Relaxed structures from a DFT study of Ti on Hf's site in HfZrO4 (P21)

They can include metastable forms and reference structures, such as a clean host or a free molecule. Learned potentials proposed many of the starting structures, and made any amorphous part.

A periodic cell (Hf31O128TiZr32, charge -2, atomic moments summing to 1.7 μB), relaxed in r2SCAN:
192
Lattice="10.1016 -10.1551 -0.0009 -10.1016 -10.1551 0.0009 -10.097 0 -10.5312" pbc="T T T"
Hf -13.966 -15.233 -10.362
Hf -8.92 -15.208 -10.359
Hf -3.87 -10.157 -10.358
Hf -13.972 -10.145 -10.368
Hf -8.922 -10.143 -10.366
Hf -13.975 -5.074 -10.364
Hf -8.921 -5.074 -10.36
Ti -19.03 -10.183 -10.312
O -2.868 -11.966 -9.851
O -7.857 -16.953 -9.826
O -12.941 -11.947 -9.829
O -7.897 -11.94 -9.837
O -12.938 -6.87 -9.834
O -7.895 -6.883 -9.837
O -2.835 -6.876 -9.833
O -7.883 -1.859 -9.801
O -5.244 -13.956 -9.341
O -10.294 -13.938 -9.331
O -15.314 -8.868 -9.34
O -10.287 -8.874 -9.336
O -5.251 -8.878 -9.336
O -10.296 -3.823 -9.343
O -5.237 -3.802 -9.335
O -0.282 -8.856 -9.246
O -10.262 -16.475 -9.142
O -5.208 -16.49 -9.111
O -0.257 -11.472 -9.147
O -15.324 -11.414 -9.131
O -10.278 -11.408 -9.135
O -5.242 -11.419 -9.128
O -10.276 -6.348 -9.126
O -5.223 -6.342 -9.128
O -7.89 -19.526 -8.585
O -12.985 -14.522 -8.607
O -7.934 -14.488 -8.606
O -2.892 -14.527 -8.606
O -2.92 -9.471 -8.596
O -12.98 -9.44 -8.613
O -7.941 -9.446 -8.61
O -7.948 -4.396 -8.601
Zr -8.903 -17.788 -8.106
Zr -13.968 -12.677 -8.066
Zr -8.913 -12.668 -8.064
Zr -3.857 -12.678 -8.073
Zr -13.965 -7.599 -8.063
Zr -8.907 -7.599 -8.065
Zr -3.85 -7.614 -8.074
Zr -8.915 -2.506 -8.108
Zr -16.344 -10.132 -7.752
Zr -1.146 -10.133 -7.759
Zr -11.269 -15.224 -7.736
Zr -6.236 -15.225 -7.735
Zr -11.281 -10.138 -7.738
Zr -6.224 -10.135 -7.732
Zr -11.274 -5.055 -7.738
Zr -6.23 -5.063 -7.737
O -7.208 -17.039 -7.172
O -12.253 -11.98 -7.193
O -7.206 -11.97 -7.185
O -2.164 -11.993 -7.187
O -12.248 -6.903 -7.192
O -7.195 -6.908 -7.195
O -2.151 -6.901 -7.192
O -7.209 -1.812 -7.177
O -4.87 -13.951 -6.673
O -9.916 -13.947 -6.67
O -14.965 -8.872 -6.67
O -9.918 -8.873 -6.68
O -4.868 -8.871 -6.668
O -9.916 -3.796 -6.673
O -4.866 -3.798 -6.674
O 0.207 -8.871 -6.64
O -9.909 -16.483 -6.461
O -4.844 -16.488 -6.457
O -14.941 -11.417 -6.463
O -9.9 -11.41 -6.478
O -4.853 -11.409 -6.468
O 0.201 -11.404 -6.479
O -9.899 -6.335 -6.466
O -4.849 -6.337 -6.465
O -7.251 -14.474 -5.96
O -2.197 -14.49 -5.966
O -12.3 -9.406 -5.972
O -7.251 -9.401 -5.972
O -2.198 -9.4 -5.973
O -7.244 -4.331 -5.966
O -2.197 -4.326 -5.969
O 2.866 -9.408 -5.946
Hf -1.168 -12.682 -5.453
Hf -6.222 -17.759 -5.441
Hf -11.269 -12.679 -5.438
Hf -6.22 -12.675 -5.429
Hf -11.269 -7.604 -5.437
Hf -6.22 -7.606 -5.43
Hf -1.163 -7.609 -5.442
Hf -6.222 -2.522 -5.446
Hf -8.923 -15.221 -5.093
Hf -3.875 -15.22 -5.094
Hf -13.975 -10.142 -5.094
Hf -8.927 -10.142 -5.101
Hf -3.874 -10.145 -5.098
Hf 1.177 -10.138 -5.105
Hf -8.925 -5.064 -5.099
Hf -3.873 -5.067 -5.099
O -2.842 -17.021 -4.567
O -7.901 -11.94 -4.566
O -2.84 -11.944 -4.566
O 2.204 -11.945 -4.566
O -7.897 -6.861 -4.575
O -2.842 -6.863 -4.569
O 2.206 -6.867 -4.56
O -2.851 -1.797 -4.573
O -5.245 -13.95 -4.068
O -0.194 -13.947 -4.072
O -10.293 -8.871 -4.087
O -5.242 -8.868 -4.065
O -0.194 -8.87 -4.059
O 4.859 -8.871 -4.067
O -5.245 -3.794 -4.072
O -0.197 -3.792 -4.064
O -5.222 -16.492 -3.856
O -0.178 -16.489 -3.861
O -10.295 -11.406 -3.893
O -5.226 -11.41 -3.866
O -0.178 -11.41 -3.869
O 4.87 -11.411 -3.866
O -5.228 -6.329 -3.865
O -0.178 -6.332 -3.858
O -7.955 -9.443 -3.358
O -2.886 -19.597 -3.348
O -7.947 -14.524 -3.335
O -2.889 -14.514 -3.345
O 2.16 -14.511 -3.349
O -2.885 -9.438 -3.349
O 2.155 -9.44 -3.34
O -2.893 -4.364 -3.345
Zr -3.851 -17.762 -2.793
Zr -8.933 -12.652 -2.786
Zr -3.877 -12.669 -2.801
Zr 1.185 -12.676 -2.806
Zr -8.926 -7.61 -2.784
Zr -3.871 -7.597 -2.8
Zr 1.185 -7.596 -2.8
Zr -3.864 -2.519 -2.798
Zr -6.235 -15.214 -2.469
Zr -1.182 -15.218 -2.463
Zr -1.182 -10.136 -2.472
Zr 3.87 -10.135 -2.475
Zr -6.234 -5.061 -2.466
Zr -1.185 -5.058 -2.458
Zr -11.257 -10.141 -2.448
Zr -6.261 -10.131 -2.424
O -2.162 -17.038 -1.917
O -7.191 -12.006 -1.929
O -2.157 -11.975 -1.927
O 2.891 -11.973 -1.927
O -7.213 -6.883 -1.934
O -2.153 -6.909 -1.926
O 2.898 -6.908 -1.925
O -2.175 -1.82 -1.917
O -4.861 -13.961 -1.408
O 0.177 -13.942 -1.41
O -4.825 -8.881 -1.407
O 0.188 -8.876 -1.405
O 5.227 -8.876 -1.408
O -9.98 -8.826 -1.448
O -4.869 -3.796 -1.409
O 0.189 -3.811 -1.401
O -9.906 -11.433 -1.267
O -4.853 -16.495 -1.196
O 0.206 -16.473 -1.195
O -4.848 -11.417 -1.196
O 0.199 -11.408 -1.205
O 5.235 -11.411 -1.204
O -4.86 -6.34 -1.198
O 0.199 -6.342 -1.198
O -2.2 -14.475 -0.698
O 2.845 -14.463 -0.712
O -7.212 -9.38 -0.736
O -2.185 -9.415 -0.698
O 2.85 -9.407 -0.703
O 7.88 -9.404 -0.701
O 2.861 -4.352 -0.694
O -2.201 -4.337 -0.703
Hf -1.137 -17.791 -0.161
Hf -6.237 -12.687 -0.167
Hf -1.173 -12.679 -0.175
Hf 3.879 -12.684 -0.172
Hf -6.253 -7.647 -0.181
Hf -1.171 -7.609 -0.171
Hf 3.885 -7.608 -0.173
Hf -1.141 -2.501 -0.178

A periodic cell (Hf31O128TiZr32, charge -1, atomic moments summing to 0.9 μB), relaxed in r2SCAN:
192
Lattice="10.1016 -10.1551 -0.0009 -10.1016 -10.1551 0.0009 -10.097 0 -10.5312" pbc="T T T"
Hf -13.97 -15.232 -10.362
Hf -8.924 -15.216 -10.361
Hf -3.871 -10.151 -10.36
Hf -13.98 -10.148 -10.363
Hf -8.925 -10.144 -10.364
Hf -13.972 -5.074 -10.366
Hf -8.924 -5.067 -10.359
Ti -18.993 -10.179 -10.317
O -7.885 -16.995 -9.83
O -12.942 -11.945 -9.831
O -7.896 -11.944 -9.835
O -2.84 -11.947 -9.834
O -12.945 -6.872 -9.834
O -7.899 -6.875 -9.836
O -2.842 -6.875 -9.833
O -7.874 -1.819 -9.809
O -5.243 -13.957 -9.34
O -10.295 -13.945 -9.332
O -15.349 -8.879 -9.336
O -10.295 -8.873 -9.338
O -5.249 -8.877 -9.337
O -0.226 -8.874 -9.299
O -10.295 -3.797 -9.335
O -5.239 -3.802 -9.332
O -10.273 -16.485 -9.132
O -5.225 -16.497 -9.124
O -15.32 -11.416 -9.121
O -10.279 -11.41 -9.132
O -5.23 -11.421 -9.128
O -0.172 -11.416 -9.136
O -10.281 -6.337 -9.13
O -5.229 -6.342 -9.13
O -7.953 -19.605 -8.598
O -12.989 -14.523 -8.607
O -7.939 -14.505 -8.607
O -2.894 -14.527 -8.608
O -2.907 -9.452 -8.601
O -12.992 -9.439 -8.613
O -7.943 -9.443 -8.611
O -7.943 -4.378 -8.605
Zr -8.919 -17.783 -8.091
Zr -13.965 -12.68 -8.063
Zr -8.915 -12.673 -8.066
Zr -3.859 -12.683 -8.069
Zr -13.97 -7.602 -8.065
Zr -8.915 -7.6 -8.068
Zr -3.86 -7.605 -8.07
Zr -8.909 -2.511 -8.084
Zr -1.163 -10.131 -7.754
Zr -11.276 -15.22 -7.732
Zr -6.236 -15.226 -7.737
Zr -16.35 -10.145 -7.743
Zr -11.285 -10.137 -7.738
Zr -6.229 -10.14 -7.736
Zr -11.28 -5.057 -7.735
Zr -6.23 -5.064 -7.734
O -7.207 -17.063 -7.188
O -12.255 -11.978 -7.191
O -7.206 -11.978 -7.191
O -2.153 -11.989 -7.195
O -12.258 -6.901 -7.194
O -7.205 -6.906 -7.196
O -2.155 -6.901 -7.189
O -7.201 -1.83 -7.176
O -9.916 -13.95 -6.668
O -4.87 -13.957 -6.673
O -14.974 -8.877 -6.674
O -9.92 -8.874 -6.681
O -4.87 -8.877 -6.672
O 0.187 -8.873 -6.653
O -9.918 -3.797 -6.671
O -4.865 -3.8 -6.67
O -9.908 -16.488 -6.462
O -4.853 -16.493 -6.464
O -14.95 -11.418 -6.459
O -9.905 -11.412 -6.473
O -4.852 -11.413 -6.467
O 0.201 -11.409 -6.468
O -9.903 -6.335 -6.469
O -4.852 -6.336 -6.465
O -7.253 -14.488 -5.964
O -2.2 -14.485 -5.969
O -12.305 -9.406 -5.973
O -7.251 -9.405 -5.975
O -2.201 -9.404 -5.967
O 2.852 -9.412 -5.958
O -7.246 -4.335 -5.964
O -2.2 -4.33 -5.965
Hf -6.225 -17.765 -5.441
Hf -11.272 -12.683 -5.436
Hf -6.223 -12.684 -5.436
Hf -1.17 -12.682 -5.445
Hf -11.274 -7.605 -5.442
Hf -6.223 -7.607 -5.437
Hf -1.172 -7.608 -5.437
Hf -6.219 -2.53 -5.434
Hf -8.93 -15.222 -5.091
Hf -3.877 -15.224 -5.096
Hf -13.978 -10.146 -5.094
Hf -8.928 -10.144 -5.104
Hf -3.877 -10.145 -5.097
Hf 1.172 -10.144 -5.097
Hf -8.927 -5.068 -5.098
Hf -3.875 -5.07 -5.096
O -2.847 -17.024 -4.571
O -7.9 -11.945 -4.571
O -2.847 -11.946 -4.569
O 2.205 -11.945 -4.565
O -7.897 -6.865 -4.579
O -2.851 -6.87 -4.565
O 2.202 -6.869 -4.564
O -2.851 -1.797 -4.57
O -5.247 -13.952 -4.07
O -0.194 -13.948 -4.07
O -10.295 -8.871 -4.09
O -5.247 -8.87 -4.069
O -0.197 -8.871 -4.062
O 4.854 -8.877 -4.07
O -5.243 -3.798 -4.067
O -0.2 -3.792 -4.062
O -5.229 -16.493 -3.861
O -0.184 -16.488 -3.865
O -10.287 -11.409 -3.879
O -5.231 -11.415 -3.865
O -0.182 -11.411 -3.866
O 4.872 -11.415 -3.859
O -5.231 -6.336 -3.862
O -0.183 -6.333 -3.858
O -7.953 -9.445 -3.359
O -2.892 -19.596 -3.349
O -7.946 -14.524 -3.339
O -2.894 -14.518 -3.346
O 2.157 -14.515 -3.346
O -2.893 -9.441 -3.343
O 2.155 -9.44 -3.341
O -2.892 -4.365 -3.343
Zr -3.859 -17.76 -2.798
Zr -8.925 -12.659 -2.788
Zr -3.873 -12.675 -2.8
Zr 1.183 -12.675 -2.803
Zr -8.927 -7.606 -2.793
Zr -3.874 -7.603 -2.797
Zr 1.182 -7.597 -2.8
Zr -3.858 -2.523 -2.795
Zr -6.236 -15.218 -2.469
Zr -1.185 -15.216 -2.466
Zr -11.261 -10.131 -2.456
Zr -1.185 -10.137 -2.469
Zr 3.866 -10.139 -2.471
Zr -6.234 -5.062 -2.467
Zr -1.184 -5.054 -2.459
Zr -6.261 -10.143 -2.446
O -2.162 -17.046 -1.923
O -7.189 -12.009 -1.935
O -2.158 -11.976 -1.926
O 2.892 -11.979 -1.925
O -7.21 -6.897 -1.932
O -2.161 -6.901 -1.922
O 2.893 -6.907 -1.925
O -2.152 -1.825 -1.922
O -4.863 -13.962 -1.409
O 0.179 -13.943 -1.407
O -4.872 -8.882 -1.405
O 0.18 -8.873 -1.405
O 5.226 -8.878 -1.408
O -9.964 -8.83 -1.445
O -4.867 -3.801 -1.405
O 0.187 -3.794 -1.399
O -4.856 -16.497 -1.197
O 0.199 -16.473 -1.199
O -9.883 -11.392 -1.221
O -4.851 -11.418 -1.194
O 0.195 -11.408 -1.203
O 5.246 -11.416 -1.201
O -4.863 -6.342 -1.199
O 0.195 -6.332 -1.199
O -2.202 -14.478 -0.699
O 2.847 -14.476 -0.707
O -7.282 -9.418 -0.719
O -2.204 -9.406 -0.703
O 2.846 -9.409 -0.703
O 7.884 -9.406 -0.704
O -2.2 -4.325 -0.7
O 2.855 -4.347 -0.696
Hf -1.148 -17.787 -0.168
Hf -6.232 -12.689 -0.167
Hf -1.174 -12.681 -0.174
Hf 3.878 -12.685 -0.172
Hf -6.252 -7.633 -0.178
Hf -1.175 -7.606 -0.173
Hf 3.877 -7.609 -0.174
Hf -1.139 -2.494 -0.174

A periodic cell (Hf15O64TiZr16, charge +2), relaxed in HSE06:
96
Lattice="-0.0046 0 10.5321 10.0993 0 5.2652 -0.0023 10.1551 5.266" pbc="T T T"
O 2.315 0.768 1.641
Zr 1.148 2.616 2.471
O 2.847 3.294 3.356
O 0.185 1.278 3.815
O 0.166 6.361 3.825
O 5.275 1.262 3.856
O 0.186 3.823 4.04
O 2.815 0.769 4.424
O 2.821 5.867 4.52
O 7.948 0.721 4.556
Hf 3.869 2.543 5.078
Hf 1.176 5.083 5.434
O 2.096 8.41 5.949
O 7.242 3.249 5.983
O 2.217 3.3 6
O 4.872 1.242 6.414
O 4.859 6.337 6.443
O 9.952 1.214 6.459
O 4.872 3.783 6.688
O 7.192 0.708 7.201
O 2.221 0.752 7.23
O 2.195 5.833 7.165
O 7.226 5.803 7.159
Zr 1.181 2.544 7.744
Zr 6.221 2.524 7.733
Zr 1.199 7.62 7.725
Zr 6.25 7.592 7.696
Zr 3.866 5.061 8.042
Zr 8.906 5.085 8.041
Zr 8.895 0.019 8.089
Zr 3.996 10.125 8.101
O 7.915 3.262 8.599
O 7.933 8.325 8.586
O 2.879 8.37 8.589
O 2.852 3.229 8.689
O 0.224 1.217 9.134
O 4.971 1.245 9.127
O 5.225 6.336 9.082
O 0.177 6.352 9.102
O 0.191 3.803 9.329
O 5.252 3.805 9.328
O 0.185 8.905 9.337
O 5.252 8.883 9.297
O 7.85 0.784 9.795
O 2.85 5.828 9.79
O 7.903 5.798 9.795
Hf 3.876 7.58 10.33
Hf 8.877 7.56 10.35
Hf 3.905 2.65 10.449
Hf 8.918 2.552 10.356
O 2.514 0.848 10.749
Hf 1.176 5.095 10.685
Hf 6.235 5.08 10.692
Hf 6.276 10.146 10.679
Hf 1.186 10.153 10.702
O 7.25 3.284 11.247
O 7.243 8.335 11.232
O 2.228 3.402 11.326
O 2.256 8.416 11.255
O 9.928 1.269 11.72
O 4.873 6.342 11.717
O 9.919 6.356 11.731
O 4.892 1.288 11.754
O 4.884 3.82 11.946
O 9.924 3.813 11.936
O 4.913 8.85 11.905
O 9.896 8.909 11.94
O 7.231 0.719 12.447
O 7.24 5.794 12.44
O 2.195 5.884 12.424
Zr 6.265 2.547 12.999
Zr 1.198 7.612 12.996
Zr 6.265 7.58 13.009
Zr 3.933 10.065 13.165
Zr 8.912 0.004 13.308
Zr 3.851 5.095 13.321
Zr 8.93 5.074 13.327
O 7.945 3.246 13.886
O 7.938 8.349 13.867
O 2.828 8.456 13.92
O 5.196 6.348 14.365
O 5.218 3.806 14.581
O 5.23 8.88 14.561
O 0.141 8.9 14.657
O 7.888 5.826 15.066
Hf 8.939 2.519 15.624
Hf 3.828 7.63 15.625
Hf 8.921 7.605 15.62
Hf 6.221 5.059 15.951
Ti 0.861 9.969 15.988
Hf 6.207 10.143 15.956
O 7.247 8.375 16.492
O 9.913 6.345 16.988
O 9.907 3.795 17.205
O 4.855 8.876 17.181
O 9.957 8.882 17.235

A periodic cell (Hf15O64TiZr16), relaxed in HSE06:
96
Lattice="-0.0046 0 10.5321 10.0993 0 5.2652 -0.0023 10.1551 5.266" pbc="T T T"
O 2.148 0.679 1.889
Zr 1.185 2.52 2.442
O 2.867 3.253 3.331
O 0.156 1.276 3.819
O 5.214 1.268 3.836
O 0.179 6.379 3.858
O 0.182 3.819 4.054
O 2.838 0.746 4.537
O 7.89 0.746 4.55
O 2.852 5.82 4.557
Hf 3.865 2.537 5.09
Hf 1.172 0 5.432
Hf 6.223 0.001 5.431
Hf 1.173 5.076 5.436
O 2.194 3.288 5.974
O 7.239 3.268 5.975
O 2.177 8.428 5.956
O 9.985 1.219 6.396
O 4.856 1.266 6.462
O 4.868 6.348 6.47
O 4.87 3.807 6.688
O 2.171 0.725 7.189
O 7.232 0.737 7.182
O 2.183 5.831 7.175
O 7.227 5.805 7.188
Zr 1.167 2.544 7.738
Zr 6.225 2.536 7.731
Zr 1.175 7.638 7.729
Zr 6.25 7.62 7.742
Zr 3.86 5.08 8.061
Zr 8.916 5.09 8.072
Zr 3.857 10.15 8.051
O 2.865 3.25 8.616
O 7.908 3.278 8.61
O 2.872 8.337 8.606
O 7.952 8.346 8.619
O 0.144 1.305 9.081
O 5.15 1.263 9.111
O 5.224 6.346 9.11
O 0.176 6.365 9.115
O 0.181 3.829 9.328
O 5.224 3.805 9.334
O 0.177 8.898 9.332
O 5.232 8.886 9.329
O 7.88 0.754 9.803
O 2.851 5.812 9.82
O 7.911 5.83 9.825
O 2.709 0.685 9.874
Hf 3.858 2.545 10.372
Hf 8.913 2.54 10.35
Hf 3.866 7.61 10.361
Hf 8.95 7.658 10.376
Hf 1.17 5.083 10.706
Hf 6.234 5.079 10.697
O 2.191 3.294 11.244
O 7.236 3.277 11.24
O 2.195 8.365 11.242
O 7.245 8.365 11.249
O 4.839 1.261 11.724
O 9.912 1.275 11.711
O 4.862 6.349 11.734
O 9.914 6.357 11.739
O 4.861 3.803 11.944
O 9.915 3.817 11.948
O 4.867 8.891 11.958
O 9.926 8.887 11.954
O 7.222 0.729 12.452
O 2.167 5.811 12.457
O 7.217 5.801 12.457
Zr 6.233 2.541 13.002
Zr 1.185 7.633 13.014
Zr 6.231 7.618 13.005
Zr 8.93 0.02 13.344
Zr 3.857 5.081 13.328
Zr 8.913 5.088 13.333
Zr 3.837 10.135 13.321
Zr 8.919 10.151 13.304
O 7.914 3.273 13.878
O 2.892 8.313 13.864
O 7.92 8.344 13.88
O 5.219 6.349 14.382
O 5.222 3.811 14.593
O 5.225 8.887 14.604
O 0.236 8.963 14.656
O 7.902 5.825 15.09
Hf 8.934 2.522 15.621
Hf 3.862 7.617 15.636
Hf 8.919 7.618 15.635
Hf 6.227 5.069 15.968
Ti 1.236 10.132 16.006
Hf 6.224 10.152 15.971
O 7.244 8.362 16.515
O 9.907 6.349 17.011
O 9.908 3.79 17.215
O 4.871 8.879 17.224
O 9.927 8.892 17.232

A periodic cell (Hf15O64TiZr16, charge -1, net moment 1 μB), relaxed in HSE06:
96
Lattice="-0.0046 0 10.5321 10.0993 0 5.2652 -0.0023 10.1551 5.266" pbc="T T T"
O 2.158 0.719 1.921
Zr 1.176 2.521 2.435
Zr 3.848 0.002 2.779
O 2.867 3.254 3.336
O 5.214 1.27 3.837
O 0.178 1.282 3.851
O 0.182 6.364 3.857
O 0.176 3.821 4.061
O 2.854 0.735 4.553
O 7.885 0.745 4.552
O 2.862 5.8 4.564
Hf 3.861 2.536 5.09
Hf 1.17 0.009 5.425
Hf 6.215 -0.001 5.437
Hf 1.176 5.075 5.438
O 2.184 3.274 5.966
O 7.24 3.269 5.973
O 2.212 8.331 5.996
O 4.85 1.274 6.468
O 9.888 1.272 6.493
O 4.865 6.347 6.471
O 4.87 3.811 6.688
O 2.158 0.719 7.179
O 7.204 0.716 7.192
O 2.169 5.79 7.195
O 7.221 5.797 7.191
Zr 1.169 2.541 7.744
Zr 6.227 2.537 7.73
Zr 1.189 7.635 7.711
Zr 6.239 7.62 7.738
Zr 8.932 0.02 8.032
Zr 3.832 0.003 8.092
Zr 3.863 5.08 8.069
Zr 8.916 5.09 8.073
O 2.868 3.262 8.602
O 7.915 3.269 8.606
O 2.875 8.339 8.619
O 7.93 8.342 8.612
O 0.125 1.322 9.076
O 5.213 1.268 9.113
O 5.226 6.349 9.113
O 0.175 6.366 9.12
O 0.184 3.832 9.332
O 5.221 3.803 9.335
O 0.184 8.903 9.308
O 5.233 8.886 9.329
O 2.81 0.726 9.806
O 7.902 0.744 9.81
O 2.854 5.82 9.826
O 7.908 5.824 9.824
Hf 3.84 2.509 10.355
Hf 8.919 2.54 10.354
Hf 3.866 7.62 10.368
Hf 8.955 7.657 10.359
Hf 6.231 0 10.699
Hf 1.169 5.097 10.709
Hf 6.229 5.074 10.698
O 2.197 3.306 11.241
O 7.241 3.277 11.239
O 2.183 8.361 11.241
O 7.247 8.361 11.24
O 4.853 1.264 11.727
O 9.909 1.279 11.721
O 4.862 6.346 11.732
O 9.909 6.354 11.736
O 9.929 8.892 11.934
O 4.875 3.805 11.958
O 9.915 3.816 11.954
O 4.863 8.887 11.953
O 7.224 0.728 12.448
O 2.168 5.814 12.462
O 7.219 5.799 12.455
Zr 6.232 2.538 13.003
Zr 1.167 7.648 13.011
Zr 6.228 7.624 12.998
Zr 8.932 0.016 13.343
Zr 3.853 5.074 13.326
Zr 8.915 5.091 13.338
O 7.909 3.281 13.88
O 2.886 8.314 13.867
O 7.923 8.339 13.867
O 5.225 6.341 14.373
O 5.225 3.806 14.599
O 0.203 8.921 14.573
O 5.233 8.885 14.599
O 7.902 5.825 15.093
Hf 8.941 2.52 15.634
Hf 3.86 7.612 15.634
Hf 8.922 7.631 15.618
Hf 6.225 5.07 15.967
Ti 1.208 10.115 16.015
O 7.239 8.354 16.506
O 9.9 6.366 17.013
O 9.919 3.823 17.21
O 4.878 8.887 17.222
O 9.91 8.903 17.197

A periodic cell (Hf15O64TiZr16, charge -2, net moment 2 μB), relaxed in HSE06:
96
Lattice="-0.0046 0 10.5321 10.0993 0 5.2652 -0.0023 10.1551 5.266" pbc="T T T"
O 2.239 0.812 1.948
Zr 1.192 2.517 2.422
Zr 3.856 0.015 2.776
O 2.867 3.28 3.359
O 5.223 1.276 3.842
O 0.209 1.278 3.869
O 0.185 6.342 3.853
O 0.172 3.816 4.068
O 2.874 0.734 4.575
O 7.88 0.74 4.558
O 2.866 5.798 4.569
Hf 3.868 2.537 5.094
Hf 1.174 0.011 5.423
Hf 1.18 5.063 5.44
O 2.188 3.265 5.971
O 7.249 3.271 5.972
O 2.209 8.268 6.015
O 4.855 1.281 6.475
O 4.863 6.347 6.469
O 9.822 1.306 6.565
O 4.873 3.814 6.689
O 2.153 0.714 7.182
O 7.195 0.695 7.196
O 2.164 5.768 7.205
O 7.219 5.794 7.195
Zr 6.235 2.534 7.726
Zr 1.179 7.638 7.689
Zr 6.225 7.626 7.735
Zr 1.171 2.532 7.755
Zr 8.951 0.017 8.027
Zr 3.838 0.019 8.109
Zr 3.862 5.08 8.073
Zr 8.921 5.082 8.072
O 2.872 3.273 8.601
O 7.925 3.257 8.604
O 7.898 8.342 8.613
O 2.863 8.358 8.622
O 0.099 1.331 9.065
O 5.276 1.273 9.115
O 0.17 6.365 9.119
O 5.226 6.351 9.114
O 0.194 3.833 9.339
O 5.228 3.808 9.336
O 0.185 8.906 9.293
O 5.231 8.887 9.326
O 7.926 0.731 9.816
O 2.907 0.773 9.775
O 2.855 5.833 9.825
O 7.905 5.807 9.822
Hf 3.843 2.497 10.353
Hf 8.934 2.531 10.356
Hf 3.865 7.632 10.363
Hf 8.953 7.647 10.353
Hf 6.24 0.001 10.694
Hf 1.171 5.108 10.713
Hf 6.226 5.072 10.705
Hf 6.21 10.146 10.709
O 2.225 3.347 11.248
O 7.255 3.276 11.236
O 7.219 8.337 11.224
O 2.174 8.356 11.237
O 4.893 1.278 11.725
O 9.915 1.277 11.723
O 4.858 6.347 11.727
O 9.911 6.325 11.726
O 9.839 8.828 11.933
O 4.853 8.886 11.943
O 4.898 3.814 11.978
O 9.921 3.801 11.961
O 7.235 0.722 12.445
O 2.169 5.826 12.466
O 7.224 5.798 12.458
Zr 6.243 2.536 13.005
Zr 6.22 7.628 12.989
Zr 1.152 7.66 13.009
Zr 8.938 0.005 13.347
Zr 3.853 5.075 13.325
Zr 8.921 5.086 13.337
O 7.915 3.283 13.881
O 2.88 8.321 13.872
O 7.902 8.332 13.877
O 5.228 6.34 14.372
O 0.164 8.868 14.509
O 5.232 3.809 14.607
O 5.232 8.89 14.595
O 7.905 5.818 15.097
Hf 8.951 2.512 15.638
Hf 3.854 7.616 15.63
Hf 8.923 7.635 15.606
Hf 6.225 5.071 15.968
Ti 1.164 10.115 16.008
O 7.232 8.34 16.501
O 9.898 6.374 17.012
O 9.93 3.837 17.201
O 4.868 8.892 17.213
O 9.893 8.906 17.167

A periodic cell (Hf15O64TiZr16, charge +1, net moment 1 μB), relaxed in HSE06:
96
Lattice="-0.0046 0 10.5321 10.0993 0 5.2652 -0.0023 10.1551 5.266" pbc="T T T"
O 2.136 0.65 1.843
Zr 1.176 2.522 2.459
Zr 3.85 0.011 2.78
O 2.866 3.251 3.334
O 0.152 1.263 3.822
O 5.214 1.271 3.844
O 0.186 6.383 3.863
O 0.188 3.814 4.061
O 2.826 0.746 4.52
O 7.895 0.75 4.554
O 2.86 5.835 4.558
Hf 3.867 2.535 5.097
Hf 6.217 0.007 5.427
Hf 1.183 5.077 5.442
O 2.213 8.455 5.931
O 2.197 3.291 5.984
O 7.237 3.264 5.992
O 9.967 1.248 6.397
O 4.854 1.264 6.466
O 4.894 6.334 6.463
O 4.869 3.799 6.697
O 2.175 0.732 7.181
O 7.229 0.73 7.185
O 2.177 5.838 7.18
O 7.242 5.819 7.193
Zr 1.171 2.548 7.739
Zr 6.221 2.531 7.749
Zr 6.246 7.619 7.742
Zr 1.113 7.602 7.801
Zr 3.853 5.079 8.057
Zr 8.922 5.093 8.084
O 2.847 8.342 8.539
O 2.856 3.265 8.623
O 7.902 3.286 8.622
O 7.965 8.348 8.622
O 0.169 1.283 9.122
O 5.137 1.256 9.118
O 0.155 6.346 9.13
O 5.22 6.344 9.099
O 0.175 3.818 9.331
O 5.218 3.801 9.338
O 5.222 8.889 9.304
O 0.162 8.879 9.367
O 7.873 0.753 9.806
O 2.834 5.828 9.814
O 7.914 5.839 9.833
O 2.689 0.722 9.853
Hf 3.872 7.604 10.347
Hf 3.85 2.546 10.373
Hf 8.912 2.54 10.352
Hf 8.958 7.654 10.384
Hf 6.219 0.011 10.703
Ti 1.147 0.126 10.672
Hf 1.169 5.069 10.715
Hf 6.235 5.071 10.688
Hf 1.165 10.154 10.708
O 7.238 3.274 11.249
O 2.205 8.366 11.237
O 7.254 8.376 11.243
O 2.186 3.289 11.256
O 4.837 1.264 11.734
O 9.905 1.274 11.729
O 4.864 6.352 11.717
O 9.919 6.362 11.748
O 4.86 3.805 11.946
O 9.917 3.817 11.95
O 4.862 8.89 11.938
O 9.96 8.897 11.966
O 7.216 0.718 12.457
O 2.176 5.81 12.455
O 7.219 5.799 12.451
Zr 6.222 2.542 13.002
Zr 1.198 7.62 13.013
Zr 6.248 7.624 12.969
Zr 8.915 0.02 13.348
Zr 3.858 5.068 13.319
Zr 8.897 5.069 13.331
Zr 3.837 10.134 13.311
Zr 8.911 10.137 13.313
O 7.907 3.266 13.884
O 2.899 8.315 13.898
O 7.937 8.322 13.877
O 5.239 6.344 14.367
O 5.22 3.811 14.597
O 5.276 8.886 14.563
O 0.284 8.959 14.71
O 7.901 5.809 15.099
Hf 8.917 2.54 15.627
Hf 3.992 7.575 15.575
Hf 8.901 7.603 15.661
Hf 6.242 5.042 15.983
O 7.225 8.368 16.52
O 9.918 6.348 17.016
O 9.907 3.793 17.228
O 4.821 8.868 17.177
O 9.934 8.888 17.262
